Relaxed structures from a DFT study of the reaction Ge (adatom) + Ga (top layer) → Ge (top layer) + Ga (adatom) (incorporation of an adatom) on clean GaN(11-20)

They can include metastable forms and reference structures, such as a clean host or a free molecule. Learned potentials proposed many of the starting structures, and made any amorphous part.

A slab (Ga40GeH16N40), relaxed in r2SCAN+rVV10 with the first 32 atoms held:
97
Lattice="11.0051 0 0 0 10.3482 0 0 0 22.5" pbc="T T F"
H 3.844 2.071 6
H 9.347 2.071 6
H 1.658 4.658 6
H 7.161 4.658 6
H 3.844 7.245 6
H 9.347 7.245 6
H 1.658 9.832 6
H 7.161 9.832 6
H 1.394 2.281 6.458
H 6.897 2.281 6.458
H 4.109 4.868 6.458
H 9.611 4.868 6.458
H 1.394 7.455 6.458
H 6.897 7.455 6.458
H 4.109 10.042 6.458
H 9.611 10.042 6.458
Ga 0.917 0 7.284
Ga 6.42 0 7.284
N 0.917 1.949 7.284
N 6.42 1.949 7.284
Ga 4.585 2.587 7.284
Ga 10.088 2.587 7.284
N 4.585 4.536 7.284
N 10.088 4.536 7.284
Ga 0.917 5.174 7.284
Ga 6.42 5.174 7.284
N 0.917 7.123 7.284
N 6.42 7.123 7.284
Ga 4.585 7.761 7.284
Ga 10.088 7.761 7.284
N 4.585 9.71 7.284
N 10.088 9.71 7.284
Ga 3.645 0.021 8.873
Ga 9.148 0.026 8.873
N 3.683 1.969 8.889
N 9.188 1.973 8.893
Ga 1.851 2.618 8.869
Ga 7.361 2.613 8.87
N 1.814 4.563 8.893
N 7.322 4.559 8.889
Ga 3.643 5.208 8.854
Ga 9.151 5.203 8.872
N 9.185 7.148 8.889
N 3.695 7.151 8.899
Ga 1.858 7.785 8.866
Ga 7.357 7.79 8.872
N 1.815 9.732 8.888
N 7.316 9.736 8.893
N 0.92 1.976 10.445
Ga 4.609 2.591 10.449
N 4.605 4.546 10.432
N 0.914 7.152 10.433
Ga 0.896 0.027 10.452
Ga 6.413 0.028 10.468
N 6.447 1.98 10.463
Ga 10.088 2.616 10.47
N 10.05 4.565 10.468
Ga 0.878 5.203 10.468
Ga 6.438 5.215 10.458
N 6.448 7.159 10.467
Ga 4.612 7.802 10.486
Ga 10.084 7.791 10.465
N 4.573 9.75 10.462
N 10.059 9.744 10.466
Ga 3.616 5.213 11.934
N 1.831 4.541 12.027
N 3.663 7.138 12.046
Ga 1.849 7.781 12.05
N 1.833 9.729 12.048
Ga 9.152 0.023 12.123
N 3.661 1.967 12.062
N 9.169 1.974 12.096
Ga 1.837 2.603 12.076
Ga 7.347 2.603 12.118
N 7.335 4.551 12.094
Ga 9.195 5.203 12.145
N 9.162 7.146 12.082
Ga 7.328 7.802 12.133
N 7.326 9.749 12.093
Ga 3.656 10.336 12.121
Ga 0.748 0.134 13.438
Ga 4.703 2.725 13.447
Ga 6.266 5.374 13.426
Ga 10.291 7.894 13.438
Ga 6.183 0.128 13.454
Ga 10.29 2.746 13.461
N 0.948 1.945 13.639
N 6.371 1.969 13.649
Ga 0.904 5.252 13.636
N 0.961 7.131 13.597
N 4.507 4.609 13.674
N 10.154 4.557 13.663
N 6.397 7.161 13.654
Ga 4.597 7.801 13.737
N 4.538 9.683 13.677
N 10.086 9.706 13.658
Ge 3.26 5.786 14.748

A slab (Ga40GeH16N40), relaxed in r2SCAN+rVV10 with the first 32 atoms held:
97
Lattice="11.0051 0 0 0 10.3482 0 0 0 22.5" pbc="T T F"
H 3.844 2.071 6
H 9.347 2.071 6
H 1.658 4.658 6
H 7.161 4.658 6
H 3.844 7.245 6
H 9.347 7.245 6
H 1.658 9.832 6
H 7.161 9.832 6
H 1.394 2.281 6.458
H 6.897 2.281 6.458
H 4.109 4.868 6.458
H 9.611 4.868 6.458
H 1.394 7.455 6.458
H 6.897 7.455 6.458
H 4.109 10.042 6.458
H 9.611 10.042 6.458
Ga 0.917 0 7.284
Ga 6.42 0 7.284
N 0.917 1.949 7.284
N 6.42 1.949 7.284
Ga 4.585 2.587 7.284
Ga 10.088 2.587 7.284
N 4.585 4.536 7.284
N 10.088 4.536 7.284
Ga 0.917 5.174 7.284
Ga 6.42 5.174 7.284
N 0.917 7.123 7.284
N 6.42 7.123 7.284
Ga 4.585 7.761 7.284
Ga 10.088 7.761 7.284
N 4.585 9.71 7.284
N 10.088 9.71 7.284
Ga 3.644 0.027 8.872
Ga 9.154 0.025 8.872
N 3.685 1.972 8.892
N 9.187 1.971 8.889
Ga 1.855 2.614 8.872
Ga 7.358 2.621 8.866
N 1.816 4.56 8.892
N 7.314 4.566 8.894
Ga 3.645 5.199 8.872
Ga 9.149 5.206 8.863
N 3.684 7.145 8.891
N 9.199 7.151 8.897
Ga 1.854 7.788 8.875
Ga 7.365 7.785 8.859
N 1.817 9.734 8.893
N 7.32 9.73 8.887
Ga 6.398 0.036 10.442
N 6.424 1.979 10.442
N 10.09 4.558 10.434
N 6.411 7.149 10.436
Ga 0.917 0.028 10.47
N 0.944 1.98 10.463
Ga 4.586 2.613 10.466
Ga 10.11 2.607 10.452
N 4.549 4.564 10.469
Ga 0.922 5.207 10.468
Ga 6.386 5.194 10.473
N 0.96 7.156 10.476
Ga 4.577 7.793 10.46
Ga 10.129 7.795 10.478
N 4.56 9.742 10.466
N 10.085 9.745 10.453
N 7.325 4.541 12.041
Ga 9.141 5.193 12.02
N 9.169 7.139 12.03
Ga 7.383 7.809 11.98
N 7.347 9.742 12.037
Ga 3.655 0.009 12.124
Ga 9.175 0.016 12.099
N 3.662 1.96 12.089
N 9.172 1.97 12.057
Ga 1.839 2.611 12.119
Ga 7.355 2.605 12.068
N 1.828 4.562 12.098
Ga 3.669 5.192 12.132
N 3.688 7.14 12.107
N 1.836 9.733 12.095
Ga 1.821 7.788 12.16
Ga 6.273 0.154 13.426
Ga 10.231 2.749 13.449
Ga 0.707 5.354 13.449
Ga 4.83 7.882 13.43
Ga 0.695 0.138 13.45
Ga 4.759 2.729 13.454
N 6.44 1.963 13.632
N 10.016 4.581 13.635
Ga 6.371 5.13 13.645
N 6.557 7.121 13.604
N 0.892 1.962 13.65
N 4.601 4.546 13.667
N 0.856 7.155 13.668
Ga 10.086 7.844 13.682
N 4.626 9.686 13.657
N 10.044 9.716 13.657
Ge 8.078 6.479 14.798

A slab (Ga40GeH16N40), relaxed in r2SCAN+rVV10 with the first 32 atoms held:
97
Lattice="11.0051 0 0 0 10.3482 0 0 0 22.5" pbc="T T F"
H 3.844 2.071 6
H 9.347 2.071 6
H 1.658 4.658 6
H 7.161 4.658 6
H 3.844 7.245 6
H 9.347 7.245 6
H 1.658 9.832 6
H 7.161 9.832 6
H 1.394 2.281 6.458
H 6.897 2.281 6.458
H 4.109 4.868 6.458
H 9.611 4.868 6.458
H 1.394 7.455 6.458
H 6.897 7.455 6.458
H 4.109 10.042 6.458
H 9.611 10.042 6.458
Ga 0.917 0 7.284
Ga 6.42 0 7.284
N 0.917 1.949 7.284
N 6.42 1.949 7.284
Ga 4.585 2.587 7.284
Ga 10.088 2.587 7.284
N 4.585 4.536 7.284
N 10.088 4.536 7.284
Ga 0.917 5.174 7.284
Ga 6.42 5.174 7.284
N 0.917 7.123 7.284
N 6.42 7.123 7.284
Ga 4.585 7.761 7.284
Ga 10.088 7.761 7.284
N 4.585 9.71 7.284
N 10.088 9.71 7.284
Ga 3.647 0.033 8.866
Ga 9.15 0.027 8.872
N 3.691 1.978 8.894
N 9.189 1.972 8.892
Ga 1.856 2.619 8.864
Ga 7.36 2.612 8.873
N 1.806 4.564 8.896
N 7.321 4.558 8.891
Ga 3.641 5.198 8.859
Ga 9.151 5.201 8.875
N 3.685 7.143 8.887
N 9.189 7.147 8.893
Ga 1.852 7.785 8.872
Ga 7.361 7.788 8.872
N 1.818 9.732 8.889
N 7.32 9.733 8.892
N 0.915 1.97 10.434
N 4.594 4.562 10.435
Ga 4.607 7.797 10.442
N 4.582 9.74 10.442
Ga 0.895 0.02 10.452
Ga 6.42 0.026 10.467
N 6.456 1.976 10.469
Ga 4.619 2.606 10.473
Ga 10.084 2.62 10.468
N 10.044 4.569 10.476
Ga 0.876 5.208 10.478
Ga 6.428 5.205 10.461
N 0.92 7.158 10.453
N 6.445 7.154 10.467
Ga 10.088 7.789 10.471
N 10.061 9.741 10.463
N 3.68 1.954 12.04
Ga 1.865 2.606 12.02
N 1.835 4.552 12.028
Ga 3.622 5.22 11.982
N 3.658 7.154 12.037
Ga 3.65 0.017 12.069
Ga 9.166 0.024 12.12
N 9.178 1.975 12.098
Ga 7.337 2.605 12.133
N 7.317 4.552 12.107
N 9.17 7.147 12.096
Ga 1.831 7.776 12.1
Ga 7.351 7.77 12.125
N 1.834 9.731 12.057
N 7.343 9.721 12.089
Ga 9.184 5.201 12.162
Ga 0.775 0.163 13.45
Ga 10.299 2.768 13.449
Ga 6.173 5.294 13.431
Ga 4.733 7.913 13.426
Ga 6.246 0.142 13.454
Ga 10.312 7.898 13.451
N 0.991 1.995 13.636
Ga 4.634 2.545 13.644
N 4.447 4.53 13.604
N 4.565 9.723 13.631
N 10.115 9.723 13.65
N 6.404 1.958 13.667
N 10.15 4.568 13.668
Ga 0.923 5.255 13.685
N 0.962 7.128 13.658
N 6.379 7.098 13.657
Ge 2.919 3.885 14.803

A slab (Ga40GeH16N40), relaxed in r2SCAN+rVV10 with the first 32 atoms held:
97
Lattice="11.0051 0 0 0 10.3482 0 0 0 22.5" pbc="T T F"
H 3.844 2.071 6
H 9.347 2.071 6
H 1.658 4.658 6
H 7.161 4.658 6
H 3.844 7.245 6
H 9.347 7.245 6
H 1.658 9.832 6
H 7.161 9.832 6
H 1.394 2.281 6.458
H 6.897 2.281 6.458
H 4.109 4.868 6.458
H 9.611 4.868 6.458
H 1.394 7.455 6.458
H 6.897 7.455 6.458
H 4.109 10.042 6.458
H 9.611 10.042 6.458
Ga 0.917 0 7.284
Ga 6.42 0 7.284
N 0.917 1.949 7.284
N 6.42 1.949 7.284
Ga 4.585 2.587 7.284
Ga 10.088 2.587 7.284
N 4.585 4.536 7.284
N 10.088 4.536 7.284
Ga 0.917 5.174 7.284
Ga 6.42 5.174 7.284
N 0.917 7.123 7.284
N 6.42 7.123 7.284
Ga 4.585 7.761 7.284
Ga 10.088 7.761 7.284
N 4.585 9.71 7.284
N 10.088 9.71 7.284
Ga 3.645 0.027 8.872
Ga 9.149 0.021 8.873
N 3.688 1.973 8.895
N 9.189 1.969 8.889
Ga 1.859 2.613 8.871
Ga 7.356 2.618 8.87
N 1.819 4.558 8.891
N 7.317 4.563 8.897
Ga 3.648 5.203 8.87
Ga 9.147 5.207 8.859
N 3.678 7.148 8.884
N 9.195 7.15 8.898
Ga 1.85 7.789 8.872
Ga 7.36 7.787 8.861
N 1.814 9.736 8.893
N 7.317 9.734 8.889
Ga 10.112 2.592 10.45
N 10.102 4.547 10.439
N 6.414 7.154 10.422
Ga 0.908 0.027 10.466
Ga 6.402 0.026 10.456
N 0.948 1.98 10.466
N 6.431 1.978 10.453
Ga 4.593 2.617 10.467
N 4.554 4.565 10.461
Ga 0.935 5.209 10.465
Ga 6.384 5.208 10.473
N 0.932 7.154 10.459
Ga 4.58 7.795 10.454
Ga 10.104 7.795 10.488
N 4.558 9.749 10.466
N 10.074 9.745 10.462
Ga 9.135 5.198 11.974
Ga 7.343 7.764 12.044
Ga 3.649 0.027 12.121
N 3.68 1.983 12.104
N 9.167 1.958 12.059
Ga 1.854 2.604 12.12
Ga 7.35 2.608 12.084
N 1.856 4.553 12.103
N 7.318 4.563 12.053
Ga 3.712 5.214 12.128
N 3.631 7.147 12.054
N 9.165 7.133 12.062
Ga 1.807 7.795 12.119
N 1.827 9.742 12.084
N 7.333 9.712 12.055
Ga 9.155 10.334 12.117
Ga 6.246 0.123 13.436
Ga 10.233 2.705 13.439
Ga 0.752 5.352 13.432
Ga 4.746 7.891 13.403
Ga 0.696 0.121 13.451
Ga 4.812 2.748 13.457
N 6.379 7.07 13.523
N 6.461 1.931 13.641
N 4.742 4.578 13.623
N 0.887 7.147 13.648
N 0.896 1.952 13.652
N 10.03 4.561 13.657
Ga 10.11 7.819 13.718
N 4.578 9.7 13.656
N 10.048 9.691 13.672
Ge 6.503 5.236 13.751
Ga 8.805 5.819 14.802

A slab (Ga40GeH16N40), relaxed in r2SCAN+rVV10 with the first 32 atoms held:
97
Lattice="11.0051 0 0 0 10.3482 0 0 0 22.5" pbc="T T F"
H 3.844 2.071 6
H 9.347 2.071 6
H 1.658 4.658 6
H 7.161 4.658 6
H 3.844 7.245 6
H 9.347 7.245 6
H 1.658 9.832 6
H 7.161 9.832 6
H 1.394 2.281 6.458
H 6.897 2.281 6.458
H 4.109 4.868 6.458
H 9.611 4.868 6.458
H 1.394 7.455 6.458
H 6.897 7.455 6.458
H 4.109 10.042 6.458
H 9.611 10.042 6.458
Ga 0.917 0 7.284
Ga 6.42 0 7.284
N 0.917 1.949 7.284
N 6.42 1.949 7.284
Ga 4.585 2.587 7.284
Ga 10.088 2.587 7.284
N 4.585 4.536 7.284
N 10.088 4.536 7.284
Ga 0.917 5.174 7.284
Ga 6.42 5.174 7.284
N 0.917 7.123 7.284
N 6.42 7.123 7.284
Ga 4.585 7.761 7.284
Ga 10.088 7.761 7.284
N 4.585 9.71 7.284
N 10.088 9.71 7.284
Ga 3.644 0.028 8.87
Ga 9.153 0.024 8.873
N 3.687 1.972 8.892
N 9.19 1.97 8.89
Ga 1.856 2.614 8.872
Ga 7.36 2.619 8.867
N 1.815 4.56 8.892
N 7.316 4.564 8.898
Ga 3.644 5.2 8.868
Ga 9.149 5.204 8.868
N 3.679 7.146 8.886
N 9.196 7.15 8.898
Ga 1.85 7.788 8.874
Ga 7.364 7.786 8.858
N 1.815 9.734 8.893
N 7.32 9.732 8.888
Ga 6.405 0.032 10.45
N 10.084 4.559 10.446
N 6.413 7.148 10.425
Ga 4.58 7.796 10.45
Ga 0.911 0.028 10.467
N 0.944 1.982 10.464
N 6.435 1.98 10.451
Ga 4.596 2.614 10.461
Ga 10.108 2.607 10.456
N 4.56 4.563 10.453
Ga 0.921 5.203 10.472
Ga 6.391 5.197 10.48
N 0.944 7.153 10.468
Ga 10.114 7.79 10.483
N 4.564 9.746 10.463
N 10.079 9.741 10.456
Ga 7.357 7.777 12.002
Ga 3.653 0.017 12.117
Ga 9.167 0.006 12.104
N 3.673 1.97 12.087
N 9.174 1.961 12.061
Ga 1.851 2.614 12.115
Ga 7.362 2.607 12.083
N 1.859 4.563 12.093
N 7.31 4.56 12.076
Ga 3.695 5.207 12.103
Ga 9.15 5.187 12.056
N 3.665 7.145 12.073
N 9.166 7.136 12.059
Ga 1.82 7.787 12.134
N 1.837 9.732 12.081
N 7.341 9.718 12.051
Ga 0.716 0.135 13.447
Ga 6.257 0.138 13.427
Ga 4.783 2.731 13.442
Ga 10.258 2.73 13.444
Ga 0.73 5.34 13.444
Ga 4.788 7.887 13.407
N 6.446 1.944 13.634
N 10.061 4.549 13.626
N 4.693 4.565 13.605
N 6.456 7.065 13.565
N 0.92 1.952 13.651
N 0.884 7.145 13.66
Ga 10.141 7.856 13.654
N 4.6 9.692 13.655
N 10.061 9.717 13.656
Ge 6.46 5.126 13.769
Ga 8.134 6.599 14.854

A slab (Ga40GeH16N40), relaxed in r2SCAN+rVV10 with the first 32 atoms held:
97
Lattice="11.0051 0 0 0 10.3482 0 0 0 22.5" pbc="T T F"
H 3.844 2.071 6
H 9.347 2.071 6
H 1.658 4.658 6
H 7.161 4.658 6
H 3.844 7.245 6
H 9.347 7.245 6
H 1.658 9.832 6
H 7.161 9.832 6
H 1.394 2.281 6.458
H 6.897 2.281 6.458
H 4.109 4.868 6.458
H 9.611 4.868 6.458
H 1.394 7.455 6.458
H 6.897 7.455 6.458
H 4.109 10.042 6.458
H 9.611 10.042 6.458
Ga 0.917 0 7.284
Ga 6.42 0 7.284
N 0.917 1.949 7.284
N 6.42 1.949 7.284
Ga 4.585 2.587 7.284
Ga 10.088 2.587 7.284
N 4.585 4.536 7.284
N 10.088 4.536 7.284
Ga 0.917 5.174 7.284
Ga 6.42 5.174 7.284
N 0.917 7.123 7.284
N 6.42 7.123 7.284
Ga 4.585 7.761 7.284
Ga 10.088 7.761 7.284
N 4.585 9.71 7.284
N 10.088 9.71 7.284
Ga 3.647 0.027 8.869
Ga 9.148 0.028 8.869
N 3.687 1.972 8.89
N 9.188 1.972 8.89
Ga 1.856 2.614 8.869
Ga 7.357 2.622 8.872
N 1.819 4.559 8.89
N 7.305 4.566 8.907
Ga 3.652 5.2 8.873
Ga 9.138 5.199 8.868
N 3.686 7.145 8.89
N 9.189 7.145 8.889
Ga 1.855 7.788 8.868
Ga 7.358 7.786 8.865
N 1.817 9.733 8.89
N 7.319 9.734 8.889
N 6.435 7.156 10.442
Ga 0.902 0.028 10.457
Ga 6.413 0.028 10.46
N 0.934 1.979 10.457
N 6.445 1.981 10.463
Ga 4.608 2.609 10.451
Ga 10.099 2.612 10.459
N 4.574 4.559 10.467
N 10.066 4.563 10.451
Ga 0.898 5.202 10.452
Ga 6.41 5.209 10.518
N 0.93 7.154 10.453
Ga 4.603 7.793 10.451
Ga 10.097 7.789 10.456
N 4.57 9.744 10.455
N 10.07 9.74 10.456
Ga 3.655 0.016 12.098
Ga 9.152 0.015 12.1
N 3.672 1.97 12.063
N 9.174 1.962 12.073
Ga 1.852 2.612 12.094
Ga 7.361 2.631 12.107
N 1.84 4.557 12.056
N 7.307 4.575 12.12
Ga 3.667 5.204 12.067
Ga 9.143 5.183 12.089
N 3.66 7.137 12.055
N 9.174 7.134 12.067
Ga 1.848 7.785 12.09
Ga 7.343 7.755 12.084
N 1.835 9.731 12.067
N 7.34 9.71 12.067
Ga 0.741 0.147 13.444
Ga 6.239 0.128 13.429
Ga 4.775 2.716 13.427
Ga 10.272 2.729 13.445
Ga 0.728 5.321 13.417
Ga 4.781 7.884 13.414
Ga 10.267 7.903 13.441
N 6.426 1.939 13.635
N 10.079 4.539 13.634
N 6.396 7.039 13.561
N 0.936 7.127 13.644
N 4.576 9.695 13.64
N 10.08 9.714 13.647
N 0.941 1.959 13.652
N 4.523 4.542 13.675
Ge 6.672 5.218 13.969
Ga 3.99 5.35 15.342

A slab (Ga40GeH16N40), relaxed in r2SCAN+rVV10 with the first 32 atoms held:
97
Lattice="11.0051 0 0 0 10.3482 0 0 0 22.5" pbc="T T F"
H 3.844 2.071 6
H 9.347 2.071 6
H 1.658 4.658 6
H 7.161 4.658 6
H 3.844 7.245 6
H 9.347 7.245 6
H 1.658 9.832 6
H 7.161 9.832 6
H 1.394 2.281 6.458
H 6.897 2.281 6.458
H 4.109 4.868 6.458
H 9.611 4.868 6.458
H 1.394 7.455 6.458
H 6.897 7.455 6.458
H 4.109 10.042 6.458
H 9.611 10.042 6.458
Ga 0.917 0 7.284
Ga 6.42 0 7.284
N 0.917 1.949 7.284
N 6.42 1.949 7.284
Ga 4.585 2.587 7.284
Ga 10.088 2.587 7.284
N 4.585 4.536 7.284
N 10.088 4.536 7.284
Ga 0.917 5.174 7.284
Ga 6.42 5.174 7.284
N 0.917 7.123 7.284
N 6.42 7.123 7.284
Ga 4.585 7.761 7.284
Ga 10.088 7.761 7.284
N 4.585 9.71 7.284
N 10.088 9.71 7.284
Ga 3.653 0.031 8.873
Ga 9.142 0.029 8.869
N 3.689 1.974 8.895
N 9.189 1.972 8.892
Ga 1.862 2.614 8.866
Ga 7.353 2.622 8.876
N 1.824 4.561 8.881
N 7.31 4.564 8.896
Ga 3.661 5.2 8.873
Ga 9.137 5.192 8.871
N 3.687 7.149 8.895
N 9.189 7.143 8.888
Ga 1.862 7.79 8.858
Ga 7.355 7.783 8.869
N 1.816 9.733 8.894
N 7.318 9.731 8.892
Ga 0.894 0.041 10.447
N 4.579 4.564 10.446
Ga 0.903 5.19 10.436
Ga 10.083 7.794 10.45
Ga 6.417 0.027 10.469
N 0.935 1.985 10.457
N 6.444 1.973 10.46
Ga 4.611 2.616 10.467
Ga 10.093 2.614 10.463
N 10.075 4.564 10.459
Ga 6.42 5.194 10.52
N 0.917 7.149 10.452
N 6.447 7.15 10.45
Ga 4.621 7.794 10.456
N 4.571 9.744 10.459
N 10.065 9.742 10.465
N 1.875 4.567 12.033
Ga 1.876 7.804 11.997
Ga 3.667 0.036 12.103
Ga 9.135 0.017 12.109
N 3.683 1.982 12.084
N 9.167 1.959 12.081
Ga 1.874 2.615 12.085
Ga 7.34 2.64 12.117
N 7.315 4.566 12.099
Ga 3.736 5.203 12.102
Ga 9.113 5.171 12.099
N 3.657 7.147 12.054
N 9.194 7.125 12.076
Ga 7.331 7.735 12.118
N 1.833 9.733 12.065
N 7.335 9.699 12.082
Ga 6.216 0.128 13.441
Ga 0.74 0.18 13.419
Ga 10.251 2.736 13.441
Ga 0.754 5.239 13.371
Ga 4.793 7.866 13.446
Ga 10.242 7.902 13.431
Ga 4.78 2.798 13.476
N 6.409 1.928 13.628
N 0.93 1.981 13.639
N 4.626 4.614 13.647
N 10.091 4.557 13.644
N 6.407 7.055 13.604
N 4.548 9.687 13.649
N 0.972 7.111 13.686
N 10.106 9.703 13.655
Ge 6.497 5.187 14.041
Ga 2.352 7.417 15.058

A slab (Ga40GeH16N40), relaxed in r2SCAN+rVV10 with the first 32 atoms held:
97
Lattice="11.0051 0 0 0 10.3482 0 0 0 22.5" pbc="T T F"
H 3.844 2.071 6
H 9.347 2.071 6
H 1.658 4.658 6
H 7.161 4.658 6
H 3.844 7.245 6
H 9.347 7.245 6
H 1.658 9.832 6
H 7.161 9.832 6
H 1.394 2.281 6.458
H 6.897 2.281 6.458
H 4.109 4.868 6.458
H 9.611 4.868 6.458
H 1.394 7.455 6.458
H 6.897 7.455 6.458
H 4.109 10.042 6.458
H 9.611 10.042 6.458
Ga 0.917 0 7.284
Ga 6.42 0 7.284
N 0.917 1.949 7.284
N 6.42 1.949 7.284
Ga 4.585 2.587 7.284
Ga 10.088 2.587 7.284
N 4.585 4.536 7.284
N 10.088 4.536 7.284
Ga 0.917 5.174 7.284
Ga 6.42 5.174 7.284
N 0.917 7.123 7.284
N 6.42 7.123 7.284
Ga 4.585 7.761 7.284
Ga 10.088 7.761 7.284
N 4.585 9.71 7.284
N 10.088 9.71 7.284
Ga 3.642 0.026 8.87
Ga 9.154 0.032 8.872
N 3.681 1.971 8.889
N 9.193 1.976 8.897
Ga 1.851 2.616 8.874
Ga 7.363 2.619 8.86
N 1.819 4.561 8.888
N 7.313 4.562 8.898
Ga 3.647 5.202 8.866
Ga 9.149 5.198 8.867
N 3.687 7.148 8.889
N 9.191 7.145 8.889
Ga 1.855 7.788 8.872
Ga 7.362 7.784 8.869
N 1.814 9.734 8.894
N 7.321 9.732 8.891
N 6.411 1.962 10.442
N 4.568 4.563 10.447
N 10.086 4.564 10.438
Ga 0.911 0.033 10.469
Ga 6.402 0.005 10.456
N 0.947 1.981 10.469
Ga 4.574 2.618 10.456
Ga 10.115 2.614 10.483
Ga 0.919 5.202 10.465
Ga 6.398 5.212 10.482
N 0.941 7.156 10.462
N 6.434 7.16 10.454
Ga 4.597 7.793 10.455
Ga 10.107 7.791 10.454
N 4.56 9.744 10.462
N 10.078 9.741 10.454
Ga 7.374 2.619 11.983
Ga 3.655 0.008 12.119
Ga 9.16 0.021 12.094
N 3.663 1.962 12.093
N 9.17 1.964 12.059
Ga 1.808 2.616 12.142
N 1.87 4.558 12.073
N 7.327 4.566 12.064
Ga 3.694 5.215 12.092
Ga 9.17 5.19 12.065
N 9.178 7.139 12.053
N 3.671 7.153 12.064
Ga 7.355 7.734 12.104
Ga 1.853 7.793 12.109
N 1.832 9.741 12.091
N 7.339 9.706 12.074
Ga 6.273 0.126 13.443
Ga 4.747 2.766 13.418
Ga 0.748 5.324 13.422
Ga 4.802 7.85 13.432
Ga 10.272 7.892 13.439
Ga 0.714 0.163 13.464
N 4.679 4.58 13.591
N 10.091 4.57 13.595
N 6.434 7.004 13.622
N 4.623 9.68 13.645
N 10.061 9.702 13.645
N 0.861 1.973 13.667
N 6.461 1.984 13.662
Ga 10.121 2.698 13.664
N 0.944 7.135 13.655
Ge 6.467 5.149 13.791
Ga 7.797 3.129 14.84

A slab (Ga40GeH16N40), relaxed in r2SCAN+rVV10 with the first 32 atoms held:
97
Lattice="11.0051 0 0 0 10.3482 0 0 0 22.5" pbc="T T F"
H 3.844 2.071 6
H 9.347 2.071 6
H 1.658 4.658 6
H 7.161 4.658 6
H 3.844 7.245 6
H 9.347 7.245 6
H 1.658 9.832 6
H 7.161 9.832 6
H 1.394 2.281 6.458
H 6.897 2.281 6.458
H 4.109 4.868 6.458
H 9.611 4.868 6.458
H 1.394 7.455 6.458
H 6.897 7.455 6.458
H 4.109 10.042 6.458
H 9.611 10.042 6.458
Ga 0.917 0 7.284
Ga 6.42 0 7.284
N 0.917 1.949 7.284
N 6.42 1.949 7.284
Ga 4.585 2.587 7.284
Ga 10.088 2.587 7.284
N 4.585 4.536 7.284
N 10.088 4.536 7.284
Ga 0.917 5.174 7.284
Ga 6.42 5.174 7.284
N 0.917 7.123 7.284
N 6.42 7.123 7.284
Ga 4.585 7.761 7.284
Ga 10.088 7.761 7.284
N 4.585 9.71 7.284
N 10.088 9.71 7.284
Ga 3.647 0.035 8.87
Ga 9.15 0.028 8.872
N 3.69 1.978 8.894
N 9.185 1.973 8.89
Ga 1.856 2.617 8.865
Ga 7.357 2.609 8.874
N 1.803 4.562 8.9
N 7.332 4.558 8.886
Ga 3.635 5.194 8.86
Ga 9.162 5.204 8.874
N 3.687 7.142 8.885
N 9.191 7.149 8.893
Ga 1.855 7.782 8.874
Ga 7.364 7.795 8.862
N 1.817 9.729 8.891
N 7.318 9.738 8.896
N 0.9 1.96 10.439
N 4.587 4.562 10.426
Ga 6.404 5.213 10.418
Ga 4.596 7.799 10.444
Ga 0.899 0.008 10.458
Ga 6.41 0.035 10.47
N 6.452 1.986 10.47
Ga 4.607 2.606 10.492
Ga 10.072 2.618 10.467
N 10.064 4.567 10.466
Ga 0.905 5.201 10.507
N 0.933 7.153 10.46
N 6.443 7.16 10.454
Ga 10.107 7.792 10.462
N 4.575 9.741 10.452
N 10.06 9.742 10.465
N 3.675 1.962 12.049
Ga 1.874 2.607 11.986
Ga 3.639 5.185 12.03
N 3.664 7.13 12.037
Ga 3.654 0.031 12.092
Ga 9.157 0.021 12.121
N 9.152 1.972 12.096
N 1.843 4.54 12.068
N 7.354 4.572 12.079
Ga 9.229 5.217 12.132
N 9.184 7.156 12.079
Ga 1.832 7.741 12.127
Ga 7.383 7.803 12.069
N 1.837 9.715 12.07
N 7.328 9.737 12.099
Ga 7.292 2.59 12.158
Ge 6.229 5.307 13.331
Ga 0.767 0.128 13.448
Ga 10.246 2.778 13.442
Ga 4.726 7.881 13.418
Ga 6.214 0.178 13.473
N 4.655 4.574 13.547
Ga 10.324 7.878 13.455
N 6.412 7.057 13.58
N 4.574 9.679 13.638
N 10.106 9.708 13.649
N 0.956 1.98 13.661
N 6.321 1.986 13.671
N 10.107 4.572 13.66
N 0.957 7.086 13.679
Ga 4.514 2.638 13.796
Ga 0.927 5.194 13.838
Ga 2.255 3.237 14.778
